Crystal record: V2AlO (P63/mmc)

This crystal was derived from Ti2AlO (P63/mmc; itself a constructed crystal) by replacing Ti by V.

Our DFT code relaxed the cell in r2SCAN, with our DFT code's soft PAW datasets, plane waves to 500 eV, Gaussian smearing of 0.1 eV. A copy was also relaxed with PBEsol (our DFT code).

Computing times, on virtual CPUs of a shared Intel Xeon server
Method | k-points | One run
r2SCAN (our DFT code) | 15×15×3 | 35 s on 1 CPU
PBEsol (our DFT code) | 15×15×3 | 26 s on 1 CPU
mBEEF (VASP) | 15×15×3 | not given
SCAN (VASP) | 15×15×3 | not given
HSE06 (our DFT code) | 12×12×3 | 48 s on 4 CPUs
HSE12 (our DFT code) | 12×12×3 | 53 s on 4 CPUs
PBEsol+DMFT (w2dynamics) | 22×22×4 | not given
One run is the wall time to compute the 8-atom cell from scratch, at fixed geometry with those k-points, plus any analysis of its bands, orbitals and charges, which differs between methods. DMFT's k-points and times are for primitive cells, which can have fewer atoms, and one run covers its bands and all the iterations of its loop.

The resistivity is only the part that phonons cause in a perfect, ordered crystal, by the Boltzmann equation with harmonic phonons and no thermal expansion. In tests, half of 74 compounds measured 1.1 to 2 times r2SCAN's value, or 1.2 to 2.1 times PBEsol's, in part from their defects. A quarter measured more, carbides often several times as much, and a few about a third less than was computed. Oxides are less sure: in IrO₂, both functionals give only about a quarter of a clean crystal's value. The mean over directions is the inverse of the mean conductivity, and is near a polycrystal's value.

data_V2AlO
_symmetry_space_group_name_H-M 'P63/mmc'
_symmetry_Int_Tables_number 194
_cell_length_a 2.708
_cell_length_b 2.708
_cell_length_c 14.223
_cell_angle_alpha 90
_cell_angle_beta 90
_cell_angle_gamma 120
loop_
_atom_site_label
_atom_site_fract_x
_atom_site_fract_y
_atom_site_fract_z
O1 0 0 0
Al1 0.3333 0.6667 0.25
V1 0.6667 0.3333 0.0973

Formation energy (eV/atom): r2SCAN gives −1.171, PBEsol gives −1.089
Volume per atom (Å³): r2SCAN gives 11.29, PBEsol gives 11.15
Resistivity from phonons at 300 K (mean over directions), in μΩ cm: r2SCAN gives 59.0, PBEsol gives 48.1
Bulk modulus (GPa): PBEsol gives 203

It has no band gap in r2SCAN, and the states at the Fermi level are mainly V d. It has none in HSE06 or HSE12 either. Dynamical mean-field theory (PBEsol+DMFT in w2dynamics; U = 5.8 eV and J = 0.64 eV on V d; a static U of 8 eV on O p) describes the paramagnet at 600 K. Such results depend on U and J, and some true Mott insulators stay metals. The paramagnet is a Fermi liquid. It has a mass enhancement of 1.6 and no large unscreened d moment.

At 0 K, r2SCAN finds no imaginary vibration in a supercell of 400 atoms.